Relaxed point defects in PbBiO2Cl (Cmcm)

Each is one defect in a periodic cell, named by the atoms that it adds and removes. Nearby atoms may have rearranged, and its site needn't be the most stable one. Unless it was free, the lattice is the bulk crystal's, which may come from another functional.

Cl in place of one Bi atom (Bi11Cl13O24Pb12, charge -4), loosely relaxed in r2SCAN:
60
Lattice="0 0 -11.1839 8.4732 -6.2508 -5.592 -8.4732 -6.2508 -5.592" pbc="T T T"
Cl 0.006 -9.07 -18.167
O 6.943 -6.79 -16.956
O -6.943 -6.656 -16.989
O 4.208 -6.217 -16.692
Bi -0.018 -11.301 -15.36
Cl -2.783 -9.398 -15.356
Cl 2.779 -9.428 -15.388
Pb -5.759 -7.643 -15.36
Pb 0.01 -7.555 -15.437
Bi -2.842 -5.11 -15.392
Bi 2.848 -5.092 -15.364
Pb 5.724 -7.681 -15.31
O -1.508 -6.252 -14.015
O 1.501 -6.252 -14.007
O -4.174 -6.233 -14.012
O 4.163 -6.197 -13.966
O 6.937 -6.568 -13.769
O -6.983 -6.531 -13.83
Cl 0.046 -8.885 -12.832
Pb -5.806 -4.974 -12.728
Pb 5.795 -4.989 -12.684
Bi -2.878 -7.361 -12.628
Bi 2.864 -7.345 -12.594
Pb -0.003 -4.994 -12.583
Cl -2.867 -3.329 -12.62
Cl 2.834 -3.284 -12.618
O -1.557 -6.289 -11.211
O 1.551 -6.25 -11.205
O 4.245 -6.251 -11.174
O -7.19 -6.151 -11.173
O -4.259 -6.249 -11.216
O 7.153 -6.2 -11.105
Cl -0.248 -10.581 -10.144
Cl 2.972 -9.16 -9.767
Pb -0.003 -7.755 -9.802
Pb -5.734 -7.513 -9.796
Bi -2.898 -5.18 -9.807
Bi 2.893 -5.157 -9.774
Cl -0.013 -3.315 -9.8
Cl -3.136 -9.096 -9.701
Pb 5.701 -7.495 -9.716
O -1.562 -6.263 -8.398
O 1.553 -6.263 -8.384
O -7.175 -6.168 -8.425
O -4.262 -6.226 -8.37
O 4.24 -6.199 -8.357
O 7.184 -6.16 -8.354
Bi -2.889 -7.335 -6.987
Bi 2.915 -7.301 -6.969
Pb 0.002 -4.961 -7.038
Bi 0.007 -1.155 -6.993
Cl -2.872 -3.26 -6.918
Cl 2.862 -3.22 -6.924
Pb -5.852 -5.001 -6.821
Pb 6.022 -4.972 -6.601
O -4.187 -6.221 -5.565
O -1.511 -6.218 -5.627
O 1.53 -6.19 -5.623
Cl -0.014 -3.355 -4.215
Bi 0.021 -1.25 -1.431

Cl in place of one Bi atom (Bi11Cl13O24Pb12, charge +1, atomic moments summing to 0.9 μB), loosely relaxed in r2SCAN:
60
Lattice="0 0 -11.1839 8.4732 -6.2508 -5.592 -8.4732 -6.2508 -5.592" pbc="T T T"
Cl -0.004 -12.242 -20.7
Cl -0.002 -9.249 -18.149
O -4.145 -6.264 -16.765
O 4.157 -6.273 -16.757
Pb -5.553 -7.613 -15.481
Pb 5.553 -7.617 -15.484
Bi -0.002 -11.357 -15.36
Cl -2.837 -9.447 -15.415
Cl 2.849 -9.441 -15.406
Pb -0.001 -7.576 -15.399
Bi -2.831 -5.13 -15.383
Bi 2.838 -5.135 -15.379
O 7.259 -6.255 -14.067
O -7.267 -6.255 -14.037
O 1.518 -6.253 -14.002
O -4.22 -6.222 -13.983
O -1.513 -6.24 -13.996
O 4.223 -6.224 -13.975
Cl 0.002 -9.254 -12.686
Bi -2.842 -7.338 -12.582
Bi 2.838 -7.343 -12.579
Pb -0.001 -4.937 -12.554
Cl -2.886 -3.099 -12.566
Cl 2.892 -3.106 -12.563
Pb -5.596 -4.854 -12.55
Pb 5.589 -4.857 -12.543
O -7.126 -6.285 -11.197
O -1.483 -6.26 -11.2
O 1.479 -6.254 -11.207
O 7.12 -6.27 -11.212
O -4.162 -6.186 -11.176
O 4.157 -6.193 -11.173
Cl -2.891 -9.34 -9.774
Cl 2.884 -9.34 -9.763
Pb -0.002 -7.734 -9.815
Bi -2.768 -5.129 -9.777
Bi 2.763 -5.13 -9.777
Cl -0.002 -3.185 -9.819
Pb -5.566 -7.549 -9.735
Pb 5.565 -7.547 -9.732
O -1.456 -6.273 -8.408
O 1.452 -6.287 -8.415
O -7.135 -6.179 -8.388
O -4.135 -6.213 -8.362
O 4.13 -6.198 -8.355
O 7.134 -6.197 -8.399
Bi -2.779 -7.355 -7.013
Bi 2.779 -7.354 -7.014
Pb 0.001 -4.934 -7.042
Cl -2.776 -2.987 -6.968
Cl 2.775 -2.978 -6.956
Pb -5.684 -4.902 -6.933
Pb 5.693 -4.901 -6.933
Bi 0 -1.288 -6.692
O -7.009 -6.303 -5.645
O 7.047 -6.279 -5.637
O -1.481 -6.219 -5.614
O 1.49 -6.207 -5.621
Cl -0.005 -3.022 -4.3
Bi 0.006 -1.05 -1.376

Cl in place of one Bi atom (Bi11Cl13O24Pb12, charge -1, atomic moments summing to 0.8 μB), loosely relaxed in r2SCAN:
60
Lattice="0 0 -11.1839 8.4732 -6.2508 -5.592 -8.4732 -6.2508 -5.592" pbc="T T T"
Cl -0.025 -9.182 -18.167
O -6.843 -6.573 -16.977
O -4.149 -6.256 -16.755
O 7.267 -6.139 -16.662
Cl 2.825 -9.404 -15.387
Pb 0.019 -7.58 -15.405
Bi -2.799 -5.12 -15.406
Bi 2.861 -5.137 -15.381
Bi -0.053 -11.357 -15.324
Cl -2.923 -9.367 -15.349
Pb -5.691 -7.47 -15.344
Pb 5.695 -7.611 -15.236
O 4.158 -6.283 -14.003
O -4.178 -6.229 -14.029
O -1.504 -6.234 -13.997
O 1.488 -6.241 -13.997
O -6.943 -6.511 -13.806
O 6.94 -6.563 -13.693
Cl -0.002 -9.01 -12.734
Bi -2.834 -7.35 -12.598
Bi 2.798 -7.388 -12.594
Pb -5.749 -4.955 -12.648
Pb 5.732 -5.012 -12.607
Pb 0 -4.942 -12.593
Cl 2.796 -3.19 -12.622
Cl -2.832 -3.116 -12.578
O -1.517 -6.275 -11.184
O 1.464 -6.282 -11.197
O 4.163 -6.28 -11.194
O -4.218 -6.21 -11.233
O -7.192 -6.137 -11.163
O 7.124 -6.247 -11.042
Cl -0.397 -11.176 -10.23
Cl 2.873 -9.304 -9.813
Cl -3.044 -9.161 -9.775
Pb -0.011 -7.672 -9.805
Pb -5.669 -7.56 -9.829
Bi -2.853 -5.156 -9.799
Bi 2.809 -5.166 -9.818
Cl 0.053 -3.202 -9.774
Pb 5.649 -7.571 -9.732
O -7.193 -6.273 -8.412
O -4.204 -6.259 -8.387
O -1.499 -6.274 -8.414
O 1.499 -6.309 -8.418
O 4.189 -6.193 -8.38
O 7.11 -6.231 -8.266
Bi -2.814 -7.381 -7.014
Bi 2.873 -7.361 -6.986
Pb 0.018 -4.96 -7.029
Pb 5.621 -4.871 -6.982
Cl -2.878 -3.245 -6.996
Cl 2.871 -3.21 -7.011
Pb -5.679 -4.981 -6.936
Bi 0.007 -1.173 -6.939
O -1.485 -6.242 -5.624
O 1.542 -6.24 -5.617
O 4.243 -6.243 -5.595
Cl -0.005 -3.257 -4.163
Bi 0.084 -1.174 -1.398

Cl in place of one Bi atom (Bi11Cl13O24Pb12, charge -3, atomic moments summing to 0.8 μB), loosely relaxed in r2SCAN:
60
Lattice="0 0 -11.1839 8.4732 -6.2508 -5.592 -8.4732 -6.2508 -5.592" pbc="T T T"
Cl -0.008 -9.124 -18.173
O -6.887 -6.613 -16.967
O 7.087 -6.49 -16.813
O 4.218 -6.254 -16.752
O -4.151 -6.222 -16.742
Cl 2.808 -9.395 -15.379
Pb 0.014 -7.574 -15.419
Bi -2.82 -5.112 -15.39
Bi 2.861 -5.122 -15.388
Bi -0.044 -11.316 -15.341
Cl -2.79 -9.427 -15.345
Pb -5.734 -7.625 -15.335
Pb 5.736 -7.637 -15.282
O -4.15 -6.21 -13.996
O -1.49 -6.246 -14.005
O 1.505 -6.246 -14.008
O 4.173 -6.244 -14.001
O -6.968 -6.506 -13.809
O 6.946 -6.569 -13.731
Cl 0.055 -8.921 -12.779
Pb -5.787 -4.961 -12.701
Pb 5.774 -4.996 -12.67
Bi 2.837 -7.375 -12.614
Bi -2.859 -7.34 -12.61
Pb 0.007 -4.968 -12.595
Cl 2.809 -3.282 -12.626
Cl -2.827 -3.164 -12.601
O -1.529 -6.274 -11.191
O 1.5 -6.287 -11.2
O 4.204 -6.264 -11.196
O -4.233 -6.229 -11.208
O 7.142 -6.206 -11.09
O -7.187 -6.132 -11.147
Cl -0.416 -10.829 -10.223
Cl 2.907 -9.223 -9.79
Pb -0.015 -7.693 -9.809
Pb -5.713 -7.517 -9.794
Pb 5.688 -7.538 -9.754
Bi -2.879 -5.171 -9.79
Bi 2.85 -5.182 -9.804
Cl 0.007 -3.29 -9.793
Cl -3.122 -9.082 -9.72
O -1.525 -6.281 -8.407
O 1.506 -6.314 -8.418
O -7.198 -6.188 -8.396
O -4.236 -6.226 -8.36
O 4.207 -6.222 -8.369
O 7.13 -6.207 -8.342
Bi 2.881 -7.36 -6.984
Bi -2.867 -7.35 -6.983
Pb 0.009 -4.959 -7.027
Cl -2.859 -3.261 -6.957
Bi 0.03 -1.15 -6.972
Cl 2.862 -3.239 -6.926
Pb -5.778 -4.99 -6.846
Pb 5.788 -4.94 -6.837
O -1.487 -6.229 -5.622
O 1.533 -6.223 -5.63
Cl 0.007 -3.328 -4.188
Bi 0.062 -1.179 -1.386

Cl in place of one Pb atom (Bi12Cl13O24Pb11, charge +1), loosely relaxed in r2SCAN:
60
Lattice="0 0 -11.1839 8.4732 -6.2508 -5.592 -8.4732 -6.2508 -5.592" pbc="T T T"
Bi -0.001 -11.277 -20.979
Cl 0 -9.332 -18.108
O -1.503 -6.351 -16.684
O 1.501 -6.332 -16.696
Bi -0.006 -11.393 -15.393
Cl -2.895 -9.434 -15.383
Cl 2.888 -9.428 -15.378
Pb -5.723 -7.579 -15.441
Pb 0.003 -7.618 -15.378
Pb 5.721 -7.575 -15.444
Bi -2.868 -5.174 -15.403
Bi 2.876 -5.171 -15.407
O -4.186 -6.354 -14.042
O 4.192 -6.343 -14.037
O -7.14 -6.192 -13.997
O 7.139 -6.202 -14.006
O -1.515 -6.19 -13.868
O 1.521 -6.196 -13.877
Pb 0.003 -4.734 -12.841
Bi -2.882 -7.459 -12.683
Bi 2.884 -7.455 -12.688
Cl -2.767 -3.047 -12.662
Cl 2.77 -3.045 -12.651
Cl -0.001 -9.401 -12.606
Pb -5.647 -4.925 -12.621
Pb 5.644 -4.925 -12.624
O 3.935 -6.257 -11.219
O -7.12 -6.247 -11.198
O -3.956 -6.249 -11.233
O 7.112 -6.237 -11.209
O -1.292 -6.407 -11.026
O 1.245 -6.392 -11.043
Cl -0.014 -6.929 -10.221
Cl -2.865 -9.534 -9.75
Cl 2.864 -9.533 -9.751
Pb -5.657 -7.584 -9.784
Pb 5.647 -7.584 -9.784
Cl -0.001 -3.265 -9.763
Bi -2.929 -5.067 -9.65
Bi 2.908 -5.074 -9.648
O -7.14 -6.258 -8.4
O 7.133 -6.273 -8.408
O -4.267 -6.24 -8.429
O 4.254 -6.23 -8.419
O 1.615 -6.122 -8.261
O -1.64 -6.081 -8.239
Bi -2.844 -7.359 -6.995
Bi 2.834 -7.368 -6.995
Pb 0.002 -4.953 -7.006
Pb -5.705 -4.896 -6.978
Pb 5.698 -4.89 -6.981
Cl -2.904 -2.999 -7.047
Cl 2.895 -3.02 -7.045
Bi -0.003 -1.062 -7.028
O 4.193 -6.255 -5.641
O -7.152 -6.193 -5.589
O -4.194 -6.238 -5.648
O 7.15 -6.181 -5.602
Cl 0.002 -3.243 -4.162
Bi -0.001 -1.07 -1.391

Cl in place of one Pb atom (Bi12Cl13O24Pb11, charge -1), loosely relaxed in r2SCAN:
60
Lattice="0 0 -11.1839 8.4732 -6.2508 -5.592 -8.4732 -6.2508 -5.592" pbc="T T T"
Bi -0.031 -11.311 -21.013
Cl 0.022 -9.39 -18.178
O 1.446 -6.324 -16.75
O -1.461 -6.302 -16.627
Bi 0.026 -11.379 -15.405
Cl 2.882 -9.515 -15.411
Cl -2.815 -9.363 -15.386
Pb -5.696 -7.555 -15.446
Pb 5.63 -7.544 -15.414
Bi 2.795 -5.154 -15.406
Pb 0.023 -7.611 -15.345
Bi -2.809 -5.167 -15.312
O -4.172 -6.35 -14.013
O -7.153 -6.186 -14.03
O 1.435 -6.236 -13.979
O 4.117 -6.234 -13.989
O 7.12 -6.217 -14.019
O -1.512 -6.258 -13.813
Cl 0.011 -9.597 -12.752
Bi -2.89 -7.471 -12.618
Pb -5.638 -4.909 -12.608
Pb 0.089 -4.912 -12.551
Pb 5.66 -4.904 -12.599
Cl -2.81 -3.057 -12.583
Cl 2.799 -2.965 -12.638
Bi 2.818 -7.302 -12.531
O 1.658 -5.996 -11.289
O 4.257 -6.273 -11.186
O -7.087 -6.247 -11.224
O -4.039 -6.244 -11.236
O 7.163 -6.238 -11.224
O -1.37 -6.494 -10.959
Cl -0.47 -7.642 -10.094
Cl -3.073 -9.679 -9.815
Cl 2.852 -9.535 -9.808
Pb -5.649 -7.585 -9.803
Pb 5.668 -7.604 -9.824
Bi 2.898 -5.082 -9.775
Cl 0.002 -3.111 -9.755
Bi -2.865 -5.094 -9.683
O -7.127 -6.261 -8.419
O -4.213 -6.252 -8.446
O 4.231 -6.311 -8.445
O 7.144 -6.262 -8.436
O 1.617 -5.999 -8.273
O -1.64 -5.906 -8.116
Bi 2.774 -7.335 -7.064
Bi -2.785 -7.29 -6.962
Pb -5.682 -4.877 -7.005
Pb 0.058 -4.871 -6.972
Pb 5.645 -4.946 -7.038
Cl -2.863 -2.955 -7.048
Cl 2.875 -2.909 -7.038
Bi 0.008 -1.07 -7.044
O 4.116 -6.257 -5.643
O -7.16 -6.2 -5.619
O -4.141 -6.195 -5.623
O 7.112 -6.221 -5.625
Cl 0.021 -3.182 -4.111
Bi -0.009 -1.088 -1.428

Cl in place of one Pb atom (Bi12Cl13O24Pb11, charge -3), loosely relaxed in r2SCAN:
60
Lattice="0 0 -11.1839 8.4732 -6.2508 -5.592 -8.4732 -6.2508 -5.592" pbc="T T T"
Bi 0.042 -11.226 -20.962
Cl 0.067 -9.574 -18.09
O -1.426 -6.271 -16.768
O 1.433 -6.331 -16.819
Bi 0.01 -11.367 -15.395
Cl -2.798 -9.445 -15.383
Cl 2.843 -9.412 -15.406
Pb 0.005 -7.643 -15.414
Pb -5.609 -7.534 -15.361
Pb 5.652 -7.471 -15.375
Bi -2.754 -5.185 -15.357
Bi 2.747 -5.194 -15.379
O 1.42 -6.368 -13.997
O -1.391 -6.294 -13.998
O -7.068 -6.223 -13.956
O 7.142 -6.161 -13.979
O -4.051 -6.294 -13.931
O 4.085 -6.262 -13.937
Cl 0.115 -9.627 -12.931
Pb -5.608 -4.959 -12.567
Pb 0.045 -4.854 -12.585
Pb 5.634 -4.921 -12.555
Cl -2.825 -2.879 -12.564
Bi 2.751 -7.341 -12.508
Cl 2.827 -2.94 -12.536
Bi -2.652 -7.299 -12.432
O 1.593 -5.993 -11.313
O -1.625 -5.796 -11.338
O -7.114 -6.269 -11.193
O 7.13 -6.259 -11.197
O -4.178 -6.305 -11.116
O 4.201 -6.29 -11.139
Cl -0.552 -8.393 -10.069
Cl 2.946 -9.611 -9.772
Pb -5.662 -7.608 -9.773
Pb 5.666 -7.584 -9.78
Bi 2.849 -5.087 -9.794
Bi -2.896 -5.02 -9.77
Cl 0.004 -3.039 -9.797
Cl -3.363 -9.794 -9.71
O -4.218 -6.289 -8.403
O -7.128 -6.234 -8.396
O 4.227 -6.238 -8.398
O 7.13 -6.227 -8.399
O 1.588 -6.085 -8.345
O -1.623 -5.924 -8.276
Bi -2.74 -7.299 -7.078
Bi 2.789 -7.339 -7.075
Pb 0.042 -4.902 -7.061
Pb -5.629 -4.917 -7
Pb 5.643 -4.879 -7.006
Cl 2.839 -2.998 -7.004
Cl -2.826 -2.926 -7.007
Bi 0.011 -1.07 -7.018
O -4.081 -6.256 -5.604
O -7.081 -6.204 -5.61
O 4.105 -6.249 -5.612
O 7.144 -6.125 -5.6
Cl -0.027 -3.104 -4.23
Bi 0.007 -1.035 -1.378

Cl in place of one Pb atom (Bi12Cl13O24Pb11, charge -2, atomic moments summing to 0.8 μB), loosely relaxed in r2SCAN:
60
Lattice="0 0 -11.1839 8.4732 -6.2508 -5.592 -8.4732 -6.2508 -5.592" pbc="T T T"
Bi 0.008 -11.343 -20.898
Cl 0 -9.465 -18.17
O -4.116 -6.258 -16.761
O 4.117 -6.267 -16.764
O -7.121 -6.226 -16.734
Pb 0.003 -7.598 -15.455
Bi -0.005 -11.397 -15.368
Cl -2.809 -9.434 -15.36
Cl 2.806 -9.433 -15.356
Pb 5.618 -7.54 -15.354
Bi -2.761 -5.161 -15.392
Bi 2.767 -5.163 -15.4
Pb -5.613 -7.548 -15.343
O -1.424 -6.311 -14.055
O 1.434 -6.326 -14.065
O 7.124 -6.251 -13.945
O -7.112 -6.236 -13.928
O -4.093 -6.239 -13.923
O 4.101 -6.229 -13.929
Cl 0.005 -9.435 -12.759
Pb 0.001 -4.816 -12.62
Bi -2.742 -7.276 -12.51
Bi 2.746 -7.288 -12.525
Pb -5.635 -4.926 -12.541
Pb 5.633 -4.924 -12.547
Cl -2.852 -2.901 -12.546
Cl 2.859 -2.918 -12.53
O 1.625 -5.87 -11.392
O -1.649 -5.83 -11.393
O -7.139 -6.266 -11.151
O 7.134 -6.259 -11.165
O -4.209 -6.29 -11.097
O 4.2 -6.293 -11.109
Cl -0.09 -8.266 -10.377
Bi -2.872 -5.067 -9.776
Bi 2.855 -5.079 -9.79
Cl 0.002 -3.079 -9.825
Cl -3.079 -9.66 -9.704
Cl 3.04 -9.625 -9.713
Pb -5.649 -7.598 -9.742
Pb 5.641 -7.602 -9.75
O -4.235 -6.261 -8.357
O -7.146 -6.212 -8.352
O 1.572 -6.152 -8.406
O 4.224 -6.248 -8.364
O 7.132 -6.231 -8.368
O -1.584 -6.138 -8.398
Pb 0.004 -4.95 -7.158
Bi -2.789 -7.341 -7.061
Bi 2.786 -7.343 -7.071
Pb -5.62 -4.921 -6.952
Pb 5.613 -4.916 -6.965
Cl -2.833 -3.001 -6.983
Cl 2.835 -3.003 -6.978
Bi -0.001 -1.114 -6.957
O 1.449 -6.259 -5.653
O -1.451 -6.262 -5.64
O 7.126 -6.202 -5.568
Cl -0.01 -3.115 -4.277
Bi -0.006 -1.06 -1.355

Bi in place of one O atom (Bi13Cl12O23Pb12, charge +1), loosely relaxed in r2SCAN:
60
Lattice="0 0 -11.1839 8.4732 -6.2508 -5.592 -8.4732 -6.2508 -5.592" pbc="T T T"
Bi -0.604 -11.076 -20.7
Cl -0.018 -9.296 -18.197
O -1.516 -6.283 -16.8
O 4.147 -6.263 -16.762
O 7.08 -6.188 -16.662
Bi -6.406 -5.987 -16.051
Cl 2.827 -9.496 -15.568
Cl -2.534 -9.465 -15.419
Pb -0.005 -7.59 -15.411
Pb 5.556 -7.6 -15.376
Bi -2.85 -5.215 -15.415
Bi 2.777 -5.142 -15.395
Bi -0.002 -11.391 -15.345
Pb -5.194 -8.409 -15.106
O -4.119 -6.512 -14.076
O -1.467 -6.251 -14.006
O 1.433 -6.249 -14.002
O 4.075 -6.249 -13.981
O -7.523 -6.033 -13.988
O 6.825 -6.253 -13.87
Pb 0.002 -4.873 -12.659
Cl 0.026 -9.264 -12.618
Bi -2.718 -7.412 -12.595
Bi 2.76 -7.397 -12.611
Pb -5.649 -5.016 -12.647
Cl -2.898 -3.15 -12.596
Pb 5.474 -4.928 -12.461
Cl 2.807 -3.036 -12.528
O -4.106 -6.262 -11.285
O 4.161 -6.369 -11.191
O -7.135 -6.275 -11.229
O -1.416 -6.261 -11.232
O 1.445 -6.283 -11.232
O 7.11 -6.222 -11.131
Bi -2.741 -5.101 -9.945
Cl -2.976 -9.399 -9.772
Pb -5.679 -7.566 -9.839
Pb 0.026 -7.599 -9.811
Bi 2.804 -5.327 -9.793
Cl 0.126 -3.172 -9.77
Cl 2.914 -9.011 -9.736
Pb 5.696 -7.644 -9.696
O -4.137 -6.178 -8.568
O -1.478 -6.204 -8.455
O 1.461 -6.319 -8.382
O -7.058 -6.198 -8.378
O 4.195 -6.288 -8.343
O 7.184 -6.213 -8.308
Pb -5.431 -4.652 -7.475
Bi -2.822 -7.31 -7.109
Bi 2.822 -7.407 -6.976
Pb 5.654 -4.955 -6.994
Pb -0.007 -4.914 -7.001
Cl -2.83 -3.045 -7.012
Bi -0.13 -1.084 -6.966
Cl 2.715 -3.042 -6.881
O -4.158 -6.119 -5.837
O 1.467 -6.248 -5.622
Cl -0.027 -3.233 -4.254
Bi 0.091 -1.062 -1.27

Bi in place of one O atom (Bi13Cl12O23Pb12, charge +3), loosely relaxed in r2SCAN:
60
Lattice="0 0 -11.1839 8.4732 -6.2508 -5.592 -8.4732 -6.2508 -5.592" pbc="T T T"
Bi -0.383 -10.938 -20.63
Cl -0.021 -9.458 -18.136
O -1.592 -6.255 -16.77
O 1.54 -6.26 -16.781
Cl 2.872 -9.481 -15.46
Pb -0.007 -7.571 -15.377
Pb 5.688 -7.531 -15.367
Bi 2.853 -5.136 -15.388
Bi -0.01 -11.465 -15.342
Cl -2.821 -9.374 -15.323
Bi -2.914 -5.203 -15.348
Pb -5.329 -8.06 -15.045
O -7.283 -6.152 -14.26
O -4.174 -6.423 -13.964
O -1.508 -6.26 -13.971
O 4.142 -6.267 -13.993
O 1.454 -6.232 -13.999
O 6.974 -6.124 -13.892
Cl 0.014 -9.189 -12.639
Bi 2.756 -7.337 -12.61
Pb -5.608 -4.968 -12.619
Pb 0.017 -4.966 -12.59
Cl 2.794 -3.162 -12.633
Cl -2.861 -3.053 -12.603
Bi -2.724 -7.414 -12.516
Pb 5.493 -4.868 -12.471
O -1.401 -6.268 -11.176
O 1.444 -6.255 -11.189
O 4.106 -6.268 -11.188
O -7.126 -6.247 -11.203
O -4.081 -6.227 -11.195
O 7.125 -6.237 -11.18
Pb 5.51 -7.64 -9.868
Bi -2.71 -5.092 -9.852
Cl -2.899 -9.427 -9.763
Cl 2.859 -9.298 -9.773
Pb 0.028 -7.558 -9.768
Pb -5.588 -7.518 -9.766
Bi 2.765 -5.183 -9.773
Cl 0.035 -3.31 -9.72
O 7.038 -6.396 -8.436
O 1.473 -6.283 -8.377
O -1.488 -6.243 -8.384
O 4.16 -6.228 -8.389
O -4.144 -6.091 -8.407
O -7.226 -6.375 -8.214
Pb -5.229 -4.452 -7.232
Cl -2.753 -3.015 -7.068
Bi 2.87 -7.364 -6.985
Bi -2.9 -7.313 -7.012
Pb 5.714 -4.979 -7.015
Pb 0 -4.947 -6.995
Bi -0.053 -1.034 -7.042
Cl 2.894 -3.073 -6.912
Bi -7.033 -6.23 -5.584
O -4.325 -6.233 -5.604
O 4.263 -6.248 -5.599
O 7.573 -6.173 -5.537
Cl 0.005 -3.037 -4.227
Bi -0.243 -1.597 -1.809

Bi in place of one O atom (Bi13Cl12O23Pb12, charge +5), loosely relaxed in r2SCAN:
60
Lattice="0 0 -11.1839 8.4732 -6.2508 -5.592 -8.4732 -6.2508 -5.592" pbc="T T T"
Bi -0.264 -11.1 -20.309
Cl -0.063 -9.527 -18.096
O -1.456 -6.296 -16.764
O 1.531 -6.28 -16.783
Bi -0.145 -11.497 -15.352
Cl 3.01 -9.382 -15.397
Pb 0.021 -7.601 -15.427
Bi 2.826 -5.142 -15.399
Cl -3.004 -9.345 -15.336
Pb 5.586 -7.534 -15.347
Bi -2.764 -5.209 -15.322
Pb -5.547 -7.628 -15.223
O -1.48 -6.376 -13.976
O -4.157 -6.327 -13.975
O 4.123 -6.263 -13.999
O 1.449 -6.25 -14.006
O -7.223 -6.157 -13.888
O 6.98 -6.241 -13.811
Cl 0.087 -9.441 -12.622
Bi -2.831 -7.48 -12.584
Bi 2.747 -7.335 -12.611
Pb -0.002 -5.03 -12.591
Cl -2.871 -3.01 -12.61
Pb -5.584 -4.951 -12.494
Pb 5.435 -4.87 -12.464
Cl 2.693 -2.988 -12.545
O -1.416 -6.411 -11.217
O -4.097 -6.303 -11.202
O 1.405 -6.286 -11.2
O 4.049 -6.231 -11.198
O 7.058 -6.283 -11.149
O -7.159 -6.276 -11.01
Pb 5.436 -7.626 -9.871
Bi -2.631 -5.176 -9.926
Cl 2.749 -9.566 -9.821
Bi 2.69 -5.105 -9.803
Cl 0.009 -3.274 -9.794
Cl -2.819 -9.573 -9.748
Pb -5.568 -7.551 -9.712
Pb 0.026 -7.62 -9.749
O 6.956 -6.48 -8.409
O -1.434 -6.272 -8.39
O 1.455 -6.293 -8.401
O 4.103 -6.187 -8.418
O -4.057 -6.147 -8.438
O -7.33 -6.35 -8.101
Pb -4.672 -4.39 -7.241
Pb 5.527 -4.94 -7.104
Cl -2.514 -2.939 -7.11
Cl 2.838 -2.928 -7.063
Bi -2.799 -7.355 -6.985
Bi 2.841 -7.357 -7.005
Pb 0.049 -4.95 -7.023
Bi 0.012 -1.133 -6.869
Bi -7.28 -5.374 -6.222
O 7.857 -6.293 -5.661
O -4.139 -6.126 -5.665
O 4.225 -6.224 -5.633
Cl -0.034 -3.024 -4.187
Bi -0.405 -1.683 -1.711

Bi in place of one O atom (Bi13Cl12O23Pb12, charge -1), loosely relaxed in r2SCAN:
60
Lattice="0 0 -11.1839 8.4732 -6.2508 -5.592 -8.4732 -6.2508 -5.592" pbc="T T T"
Bi 0.112 -11.533 -21.138
Cl -0.023 -9.185 -18.206
Bi -6.828 -7.394 -17.018
O 1.49 -6.285 -16.766
O -1.443 -6.24 -16.699
O -4.065 -6.142 -16.515
Bi -0.09 -11.219 -15.575
Cl -2.766 -9.376 -15.602
Pb 5.691 -7.582 -15.523
Bi 2.863 -5.168 -15.394
Cl 2.831 -9.37 -15.324
Pb 0.02 -7.575 -15.342
Bi -2.684 -5.005 -15.277
Pb -5.147 -7.721 -14.688
O 7.257 -6.361 -14.165
O 4.247 -6.346 -14.055
O 1.534 -6.283 -13.968
O -6.962 -6.204 -13.893
O -1.379 -6.21 -13.913
O -3.998 -5.939 -13.738
Pb 5.73 -4.935 -12.795
Cl 3.061 -3.598 -12.76
Cl -0.056 -9.26 -12.578
Bi 2.87 -7.399 -12.625
Pb 0.103 -4.904 -12.535
Pb -5.663 -4.809 -12.475
Cl -2.912 -3.179 -12.493
Bi -2.742 -7.221 -12.412
O 7.187 -6.257 -11.357
O 1.494 -6.323 -11.184
O -7.096 -6.235 -11.203
O 4.177 -6.207 -11.237
O -1.449 -6.138 -11.09
O -4.163 -6.209 -11.021
Pb 5.561 -7.451 -9.952
Cl -2.901 -9.334 -9.816
Bi 2.748 -5.162 -9.822
Cl 2.835 -9.37 -9.746
Pb -0.048 -7.631 -9.717
Pb -5.745 -7.444 -9.652
Bi -2.834 -5.064 -9.636
Cl -0.124 -3.471 -9.628
O 6.772 -5.789 -8.732
O -7.514 -6.15 -8.526
O 1.422 -6.266 -8.392
O 4.07 -6.247 -8.431
O -1.561 -6.277 -8.309
O -4.233 -6.119 -8.224
Bi 0.114 -1.112 -7.059
Bi 2.789 -7.371 -7.011
Pb -0.019 -4.938 -6.954
Pb 5.52 -4.757 -7.048
Cl -2.785 -3.058 -6.99
Pb -5.634 -4.817 -6.904
Bi -2.891 -7.288 -6.832
Cl 2.655 -3.176 -6.682
O 6.983 -6.165 -5.901
O 4.165 -6.266 -5.66
Cl 0.115 -3.292 -4.195
Bi -0.635 -1.16 -1.955
